Relaxed structures from a DFT study of Ti on Mo's site at the 1/2⟨111⟩ edge dislocation in Mo (Im-3m)

They can include metastable forms and reference structures, such as a clean host or a free molecule. Learned potentials proposed many of the starting structures, and made any amorphous part.

The defect in the dipole's cell (Mo608Ti), relaxed in PBEsol with the first 430 atoms held:
609
Lattice="39.4671 0 0 0.48 30.9928 -2.5555 0 0 7.6665" pbc="T T T"
Mo 0.737 15.525 -1.279
Mo 19.166 15.548 -1.276
Mo 3.352 15.666 -1.283
Mo 16.553 15.688 -1.271
Mo 5.978 15.79 -1.285
Mo 13.926 15.808 -1.269
Mo 8.623 15.868 -1.281
Mo 11.278 15.875 -1.274
Mo 0.596 20.058 -1.292
Mo 3.249 20.169 -1.292
Mo 16.651 20.191 -1.264
Mo 5.921 20.255 -1.288
Mo 8.605 20.305 -1.281
Mo 11.294 20.31 -1.274
Mo 13.979 20.27 -1.267
Mo 3.116 24.606 -1.279
Mo 16.776 24.633 -1.279
Mo 5.853 24.684 -1.278
Mo 8.585 24.732 -1.278
Mo 11.314 24.739 -1.277
Mo 14.043 24.704 -1.277
Mo 39.632 28.833 -1.274
Mo 2.982 28.958 -1.275
Mo 16.897 29.002 -1.282
Mo 5.782 29.067 -1.276
Mo 8.563 29.141 -1.276
Mo 14.105 29.103 -1.283
Mo 11.332 29.156 -1.281
Mo 7.921 9.15 -0.061
Mo 0.536 0.027 -0.001
Mo 17.433 0.123 -0.001
Mo 3.369 0.162 -0.002
Mo 6.193 0.287 -0.003
Mo 14.602 0.259 -0.001
Mo 8.998 0.365 -0.001
Mo 11.792 0.355 -0.001
Mo 26 4.092 0.002
Mo 28.751 4.053 -0.001
Mo 31.499 4.063 -0.003
Mo 34.255 4.121 -0.004
Mo 23.237 4.174 0.003
Mo 37.024 4.211 -0.005
Mo 0.342 4.321 -0.009
Mo 20.457 4.281 0.006
Mo 3.151 4.448 -0.015
Mo 17.654 4.41 0.012
Mo 6.005 4.602 -0.018
Mo 14.806 4.567 0.015
Mo 11.882 4.737 0
Mo 8.942 4.756 -0.001
Mo 26.061 8.509 -0.007
Mo 28.769 8.474 -0.003
Mo 31.477 8.481 0.001
Mo 34.185 8.527 0.005
Mo 23.36 8.578 -0.009
Mo 36.887 8.604 0.007
Mo 20.668 8.673 -0.008
Mo 39.581 8.703 0.005
Mo 2.783 8.817 0
Mo 17.996 8.785 -0.003
Mo 15.368 8.926 0.015
Mo 5.402 8.957 -0.021
Mo 10.372 9.237 0.008
Mo 28.786 12.909 -0.006
Mo 31.459 12.915 0.003
Mo 26.12 12.958 -0.013
Mo 34.122 12.977 0.009
Mo 23.472 13.054 -0.015
Mo 36.768 13.08 0.011
Mo 20.845 13.179 -0.012
Mo 39.395 13.207 0.009
Mo 2.541 13.349 0.006
Mo 18.233 13.32 -0.008
Mo 5.145 13.5 0.004
Mo 15.631 13.474 -0.004
Mo 7.76 13.626 0.002
Mo 13.021 13.609 -0.001
Mo 10.391 13.67 0
Mo 39.271 17.75 -0.011
Mo 2.426 17.883 -0.013
Mo 18.353 17.864 0.012
Mo 5.066 17.995 -0.012
Mo 15.719 17.981 0.014
Mo 7.724 18.072 -0.007
Mo 10.396 18.096 0.002
Mo 13.065 18.064 0.01
Mo 2.286 22.367 -0.008
Mo 15.813 22.448 0.007
Mo 4.986 22.452 -0.007
Mo 7.693 22.509 -0.004
Mo 10.401 22.529 0.001
Mo 13.109 22.507 0.004
Mo 2.124 26.756 0.004
Mo 4.898 26.854 0.002
Mo 7.657 26.924 0.001
Mo 10.407 26.95 0
Mo 13.156 26.926 -0.003
Mo 15.914 26.857 -0.004
Mo 38.594 30.931 -0.001
Mo 12.836 9.119 0.058
Mo 4.847 6.682 1.25
Mo 7.726 6.818 1.226
Mo 22.242 2.038 1.281
Mo 36.157 2.006 1.274
Mo 38.969 2.127 1.272
Mo 19.421 2.17 1.283
Mo 2.33 2.26 1.269
Mo 16.58 2.319 1.285
Mo 5.179 2.408 1.269
Mo 8.033 2.543 1.271
Mo 13.721 2.477 1.281
Mo 10.875 2.571 1.279
Mo 25.12 6.316 1.276
Mo 27.85 6.268 1.276
Mo 30.578 6.262 1.276
Mo 33.309 6.298 1.277
Mo 22.385 6.396 1.278
Mo 36.044 6.367 1.277
Mo 19.643 6.496 1.283
Mo 38.785 6.46 1.275
Mo 2.066 6.567 1.267
Mo 16.886 6.612 1.296
Mo 14.068 6.742 1.31
Mo 11.056 6.852 1.3
Mo 27.882 10.699 1.27
Mo 30.571 10.69 1.277
Mo 33.258 10.725 1.284
Mo 22.534 10.842 1.262
Mo 25.2 10.752 1.264
Mo 35.934 10.801 1.29
Mo 38.594 10.906 1.29
Mo 1.764 11.03 1.288
Mo 19.887 10.957 1.265
Mo 17.268 11.093 1.27
Mo 4.369 11.178 1.281
Mo 14.681 11.264 1.281
Mo 6.945 11.353 1.271
Mo 12.107 11.42 1.286
Mo 9.524 11.462 1.274
Mo 35.846 15.293 1.283
Mo 22.646 15.356 1.27
Mo 38.463 15.43 1.279
Mo 20.036 15.499 1.276
Mo 1.608 15.573 1.275
Mo 17.425 15.642 1.284
Mo 4.225 15.71 1.271
Mo 6.857 15.822 1.271
Mo 14.804 15.772 1.287
Mo 9.509 15.879 1.276
Mo 12.163 15.86 1.284
Mo 1.477 20.097 1.264
Mo 4.138 20.201 1.263
Mo 14.872 20.248 1.29
Mo 17.538 20.157 1.291
Mo 6.814 20.276 1.27
Mo 9.502 20.311 1.276
Mo 12.19 20.302 1.284
Mo 1.288 24.542 1.279
Mo 4.029 24.635 1.277
Mo 17.689 24.604 1.276
Mo 6.765 24.704 1.276
Mo 9.495 24.739 1.278
Mo 12.223 24.732 1.278
Mo 14.953 24.684 1.278
Mo 1.106 28.876 1.282
Mo 3.917 28.997 1.28
Mo 17.833 28.961 1.272
Mo 6.712 29.097 1.28
Mo 12.255 29.145 1.275
Mo 15.033 29.074 1.272
Mo 9.486 29.154 1.278
Mo 37.95 4.246 2.55
Mo 1.275 4.361 2.545
Mo 4.096 4.495 2.539
Mo 6.971 4.659 2.537
Mo 26.964 8.493 2.55
Mo 21.564 8.639 2.547
Mo 24.26 8.552 2.547
Mo 6.254 9.014 2.521
Mo 8.748 9.203 2.507
Mo 27.007 12.936 2.544
Mo 24.353 13.019 2.54
Mo 21.718 13.135 2.542
Mo 19.102 13.271 2.546
Mo 0.676 17.796 2.544
Mo 3.303 17.923 2.542
Mo 5.95 18.025 2.544
Mo 0.491 22.3 2.548
Mo 3.185 22.398 2.547
Mo 5.887 22.475 2.549
Mo 1.48 0.072 2.554
Mo 18.378 0.075 2.554
Mo 4.312 0.206 2.554
Mo 15.544 0.216 2.554
Mo 7.13 0.321 2.553
Mo 12.727 0.331 2.556
Mo 9.93 0.373 2.554
Mo 24.16 4.143 2.558
Mo 26.917 4.074 2.557
Mo 29.666 4.051 2.554
Mo 32.417 4.078 2.552
Mo 35.176 4.148 2.552
Mo 21.386 4.243 2.561
Mo 18.592 4.365 2.566
Mo 15.761 4.51 2.57
Mo 12.871 4.684 2.567
Mo 9.923 4.78 2.555
Mo 29.671 8.472 2.554
Mo 32.38 8.492 2.558
Mo 35.087 8.55 2.561
Mo 37.787 8.635 2.562
Mo 1.008 8.739 2.56
Mo 18.882 8.746 2.551
Mo 3.665 8.86 2.552
Mo 16.235 8.876 2.562
Mo 13.665 9.045 2.599
Mo 11.18 9.222 2.593
Mo 29.677 12.905 2.552
Mo 32.348 12.93 2.561
Mo 35.006 13.008 2.566
Mo 37.646 13.12 2.566
Mo 0.801 13.253 2.564
Mo 3.409 13.399 2.561
Mo 16.498 13.422 2.551
Mo 6.015 13.547 2.559
Mo 13.892 13.569 2.553
Mo 8.635 13.652 2.557
Mo 11.269 13.661 2.556
Mo 19.227 17.82 2.566
Mo 16.6 17.945 2.569
Mo 13.952 18.041 2.567
Mo 8.614 18.086 2.55
Mo 11.287 18.092 2.56
Mo 16.712 22.421 2.562
Mo 8.596 22.52 2.553
Mo 11.304 22.526 2.557
Mo 14.012 22.491 2.56
Mo 39.732 26.682 2.562
Mo 3.05 26.791 2.558
Mo 16.837 26.826 2.55
Mo 5.819 26.882 2.557
Mo 8.574 26.938 2.556
Mo 11.323 26.948 2.554
Mo 14.074 26.907 2.552
Mo 39.539 30.976 2.555
Mo 37.092 2.045 3.829
Mo 20.364 2.124 3.837
Mo 0.443 2.17 3.827
Mo 3.277 2.308 3.824
Mo 17.53 2.267 3.84
Mo 14.674 2.425 3.839
Mo 6.132 2.458 3.825
Mo 8.98 2.568 3.826
Mo 11.822 2.555 3.837
Mo 26.031 6.296 3.831
Mo 28.759 6.262 3.831
Mo 31.488 6.269 3.831
Mo 34.22 6.318 3.832
Mo 23.297 6.366 3.832
Mo 36.957 6.397 3.832
Mo 0.233 6.494 3.828
Mo 20.558 6.461 3.835
Mo 2.987 6.605 3.816
Mo 17.809 6.572 3.845
Mo 5.788 6.724 3.801
Mo 8.73 6.847 3.791
Mo 26.093 10.73 3.821
Mo 28.778 10.691 3.827
Mo 31.467 10.697 3.834
Mo 34.152 10.747 3.842
Mo 23.421 10.809 3.817
Mo 36.823 10.834 3.845
Mo 20.767 10.916 3.819
Mo 39.476 10.945 3.845
Mo 18.138 11.045 3.824
Mo 2.636 11.076 3.842
Mo 5.231 11.236 3.833
Mo 15.54 11.203 3.832
Mo 7.805 11.399 3.826
Mo 12.967 11.376 3.841
Mo 10.387 11.468 3.835
Mo 36.719 15.337 3.837
Mo 20.905 15.451 3.829
Mo 39.334 15.478 3.833
Mo 2.48 15.62 3.828
Mo 18.296 15.595 3.837
Mo 15.679 15.732 3.841
Mo 5.101 15.752 3.825
Mo 7.739 15.848 3.828
Mo 13.045 15.837 3.841
Mo 10.394 15.881 3.835
Mo 39.184 20.016 3.82
Mo 2.362 20.134 3.819
Mo 18.423 20.121 3.846
Mo 5.028 20.23 3.821
Mo 15.762 20.221 3.846
Mo 7.709 20.293 3.827
Mo 10.398 20.313 3.834
Mo 13.085 20.288 3.841
Mo 2.202 24.575 3.833
Mo 4.942 24.661 3.832
Mo 7.675 24.72 3.832
Mo 10.405 24.741 3.833
Mo 13.133 24.72 3.833
Mo 15.864 24.66 3.832
Mo 2.045 28.918 3.836
Mo 18.771 28.919 3.827
Mo 4.851 29.034 3.835
Mo 15.964 29.04 3.828
Mo 7.638 29.122 3.835
Mo 13.179 29.128 3.829
Mo 10.409 29.159 3.832
Mo 15.018 6.695 3.86
Mo 12.106 6.833 3.881
Mo 19.324 0.027 5.11
Mo 2.425 0.117 5.11
Mo 5.254 0.248 5.109
Mo 16.488 0.17 5.109
Mo 8.065 0.348 5.109
Mo 13.663 0.298 5.111
Mo 10.86 0.369 5.109
Mo 25.081 4.116 5.113
Mo 27.834 4.061 5.111
Mo 30.582 4.054 5.108
Mo 33.335 4.097 5.107
Mo 22.313 4.207 5.115
Mo 36.099 4.179 5.106
Mo 19.526 4.322 5.119
Mo 38.878 4.283 5.103
Mo 2.211 4.403 5.099
Mo 5.047 4.546 5.093
Mo 16.71 4.458 5.126
Mo 13.843 4.626 5.127
Mo 7.948 4.712 5.099
Mo 10.895 4.772 5.108
Mo 25.16 8.528 5.103
Mo 27.866 8.482 5.106
Mo 30.574 8.474 5.11
Mo 33.283 8.508 5.114
Mo 22.462 8.607 5.102
Mo 35.988 8.576 5.117
Mo 19.774 8.708 5.104
Mo 38.685 8.668 5.117
Mo 1.898 8.776 5.114
Mo 17.114 8.829 5.112
Mo 4.54 8.907 5.101
Mo 14.512 8.981 5.139
Mo 7.095 9.082 5.061
Mo 9.574 9.234 5.087
Mo 27.895 12.919 5.101
Mo 30.568 12.907 5.111
Mo 25.235 12.986 5.096
Mo 33.236 12.951 5.118
Mo 35.888 13.042 5.121
Mo 22.594 13.093 5.096
Mo 19.972 13.224 5.099
Mo 38.521 13.163 5.121
Mo 1.672 13.3 5.119
Mo 4.277 13.45 5.115
Mo 17.365 13.37 5.104
Mo 14.762 13.523 5.107
Mo 6.886 13.59 5.114
Mo 12.146 13.64 5.111
Mo 9.513 13.667 5.112
Mo 38.4 17.703 5.101
Mo 1.55 17.84 5.099
Mo 20.099 17.774 5.12
Mo 17.478 17.906 5.124
Mo 4.184 17.96 5.098
Mo 14.837 18.013 5.123
Mo 6.836 18.051 5.101
Mo 9.504 18.094 5.109
Mo 12.177 18.081 5.118
Mo 1.388 22.334 5.103
Mo 4.085 22.426 5.103
Mo 17.611 22.392 5.118
Mo 6.79 22.494 5.105
Mo 9.499 22.527 5.11
Mo 12.207 22.519 5.113
Mo 14.913 22.471 5.117
Mo 1.196 26.72 5.116
Mo 3.974 26.824 5.113
Mo 17.761 26.792 5.105
Mo 6.739 26.905 5.112
Mo 9.491 26.947 5.111
Mo 12.239 26.94 5.108
Mo 14.993 26.884 5.107
Mo 37.65 30.886 5.111
Mo 12.011 9.179 5.168
Mo 6.746 6.771 6.35
Mo 35.223 1.969 6.385
Mo 21.304 2.08 6.392
Mo 38.03 2.085 6.383
Mo 1.385 2.214 6.382
Mo 18.477 2.218 6.394
Mo 4.227 2.357 6.38
Mo 15.628 2.372 6.396
Mo 7.084 2.505 6.384
Mo 12.77 2.521 6.391
Mo 9.927 2.575 6.386
Mo 24.209 6.34 6.387
Mo 26.94 6.28 6.386
Mo 29.668 6.26 6.387
Mo 32.398 6.281 6.387
Mo 35.132 6.341 6.387
Mo 21.472 6.427 6.389
Mo 37.871 6.428 6.387
Mo 1.149 6.53 6.381
Mo 18.727 6.533 6.397
Mo 3.913 6.644 6.367
Mo 15.956 6.653 6.412
Mo 13.098 6.794 6.433
Mo 9.837 6.851 6.375
Mo 26.987 10.712 6.378
Mo 29.674 10.688 6.385
Mo 32.363 10.709 6.392
Mo 24.31 10.779 6.374
Mo 35.044 10.772 6.399
Mo 21.649 10.878 6.373
Mo 37.71 10.868 6.401
Mo 0.888 10.987 6.401
Mo 19.011 11 6.377
Mo 3.505 11.125 6.396
Mo 16.403 11.146 6.383
Mo 6.089 11.297 6.385
Mo 13.826 11.325 6.396
Mo 8.665 11.438 6.381
Mo 11.248 11.452 6.396
Mo 21.775 15.403 6.383
Mo 37.592 15.383 6.391
Mo 29.678 19.532 -1.278
Mo 27.093 19.612 -1.291
Mo 32.261 19.609 -1.271
Mo 24.526 19.792 -1.279
Mo 34.835 19.772 -1.282
Mo 37.433 19.928 -1.289
Mo 21.93 19.952 -1.27
Mo 19.304 20.083 -1.265
Mo 27.982 24.159 -1.338
Mo 25.057 24.301 -1.307
Mo 34.301 24.281 -1.251
Mo 22.264 24.425 -1.291
Mo 37.09 24.397 -1.264
Mo 19.516 24.539 -1.283
Mo 39.842 24.507 -1.276
Mo 28.253 28.443 -1.286
Mo 31.098 28.429 -1.266
Mo 25.408 28.566 -1.287
Mo 33.952 28.554 -1.27
Mo 22.546 28.731 -1.288
Mo 36.803 28.698 -1.27
Mo 19.713 28.873 -1.285
Mo 31.368 24.167 -1.232
Mo 28.802 17.335 -0.003
Mo 26.175 17.424 -0.001
Mo 31.434 17.352 -0.004
Mo 34.055 17.459 -0.006
Mo 23.57 17.573 0.002
Mo 36.661 17.606 -0.008
Mo 20.968 17.726 0.008
Mo 28.876 21.744 -0.042
Mo 26.399 21.953 -0.044
Mo 33.808 21.995 0.026
Mo 23.832 22.118 -0.011
Mo 36.404 22.143 0.001
Mo 21.188 22.254 0.004
Mo 39.064 22.263 -0.007
Mo 18.508 22.36 0.006
Mo 30.175 26.25 -0.013
Mo 27.224 26.293 -0.009
Mo 33.123 26.354 0.018
Mo 24.311 26.488 -0.021
Mo 35.987 26.512 0.016
Mo 21.486 26.633 -0.012
Mo 38.802 26.642 0.008
Mo 18.688 26.756 -0.007
Mo 30.146 30.626 0
Mo 27.35 30.664 -0.002
Mo 32.945 30.683 0.001
Mo 24.532 30.78 -0.001
Mo 35.766 30.801 0
Mo 21.698 30.923 -0.001
Mo 31.308 21.816 0.05
Mo 25.999 24.254 1.24
Mo 30.587 1.848 1.276
Mo 25.043 1.923 1.28
Mo 27.82 1.855 1.28
Mo 33.364 1.908 1.275
Mo 27.909 15.138 1.27
Mo 30.565 15.122 1.277
Mo 25.267 15.225 1.266
Mo 33.215 15.182 1.283
Mo 30.546 19.536 1.282
Mo 27.952 19.566 1.266
Mo 25.383 19.727 1.271
Mo 33.119 19.659 1.282
Mo 35.697 19.828 1.271
Mo 22.799 19.902 1.283
Mo 20.183 20.041 1.289
Mo 38.307 19.973 1.265
Ti 29.12 24.122 1.261
Mo 32.385 24.2 1.327
Mo 35.234 24.322 1.303
Mo 23.193 24.385 1.258
Mo 38.009 24.435 1.286
Mo 20.43 24.503 1.271
Mo 29.205 28.429 1.277
Mo 26.356 28.515 1.268
Mo 32.052 28.466 1.288
Mo 34.903 28.601 1.286
Mo 23.5 28.676 1.269
Mo 37.749 28.745 1.284
Mo 20.654 28.828 1.27
Mo 34.925 17.507 2.549
Mo 37.529 17.655 2.547
Mo 27.218 21.874 2.496
Mo 24.694 22.067 2.539
Mo 25.274 26.424 2.539
Mo 22.423 26.587 2.54
Mo 19.618 26.717 2.547
Mo 29.68 17.328 2.552
Mo 27.049 17.385 2.554
Mo 32.312 17.379 2.55
Mo 24.438 17.521 2.557
Mo 21.836 17.676 2.561
Mo 29.666 21.738 2.556
Mo 32.128 21.873 2.608
Mo 34.659 22.049 2.572
Mo 22.073 22.213 2.555
Mo 37.286 22.186 2.552
Mo 19.404 22.327 2.561
Mo 31.154 26.248 2.56
Mo 28.203 26.272 2.565
Mo 34.09 26.414 2.577
Mo 36.928 26.558 2.568
Mo 28.283 30.64 2.555
Mo 31.077 30.636 2.556
Mo 25.477 30.735 2.555
Mo 33.885 30.72 2.556
Mo 36.708 30.844 2.555
Mo 22.643 30.875 2.555
Mo 28.742 1.843 3.834
Mo 25.969 1.895 3.837
Mo 31.511 1.862 3.83
Mo 34.291 1.936 3.831
Mo 23.179 1.995 3.836
Mo 28.794 15.123 3.827
Mo 31.449 15.135 3.835
Mo 26.145 15.19 3.822
Mo 34.094 15.214 3.839
Mo 23.517 15.308 3.824
Mo 28.819 19.54 3.825
Mo 31.405 19.567 3.839
Mo 26.24 19.668 3.823
Mo 33.976 19.716 3.833
Mo 23.664 19.848 3.836
Mo 36.564 19.88 3.824
Mo 21.059 19.998 3.843
Mo 26.996 24.205 3.787
Mo 24.117 24.343 3.812
Mo 21.347 24.465 3.823
Mo 38.925 24.472 3.838
Mo 18.601 24.572 3.83
Mo 30.157 28.427 3.841
Mo 27.312 28.465 3.823
Mo 32.997 28.505 3.841
Mo 24.452 28.623 3.824
Mo 35.856 28.652 3.842
Mo 21.6 28.78 3.825
Mo 38.691 28.789 3.839
Mo 30.322 24.147 3.882
Mo 33.346 24.24 3.87
Mo 36.168 24.358 3.852
Mo 30.558 17.333 5.106
Mo 27.925 17.355 5.11
Mo 33.184 17.416 5.106
Mo 25.306 17.47 5.111
Mo 22.704 17.626 5.115
Mo 35.793 17.556 5.104
Mo 28.046 21.809 5.052
Mo 30.482 21.766 5.142
Mo 25.55 22.012 5.082
Mo 35.528 22.097 5.117
Mo 22.955 22.168 5.109
Mo 38.173 22.225 5.106
Mo 20.297 22.291 5.115
Mo 29.191 26.222 5.112
Mo 32.156 26.305 5.125
Mo 26.233 26.366 5.095
Mo 23.368 26.539 5.095
Mo 35.039 26.464 5.127
Mo 37.868 26.6 5.122
Mo 20.549 26.676 5.1
Mo 29.216 30.626 5.111
Mo 26.413 30.701 5.11
Mo 32.012 30.661 5.111
Mo 23.589 30.826 5.11
Mo 34.824 30.758 5.112
Mo 20.751 30.972 5.11
Mo 32.964 21.934 5.152
Mo 29.664 1.843 6.387
Mo 26.896 1.87 6.391
Mo 32.435 1.88 6.386
Mo 24.11 1.959 6.392
Mo 29.679 15.118 6.386
Mo 27.026 15.16 6.379
Mo 32.333 15.154 6.393
Mo 24.391 15.264 6.378
Mo 34.971 15.253 6.394
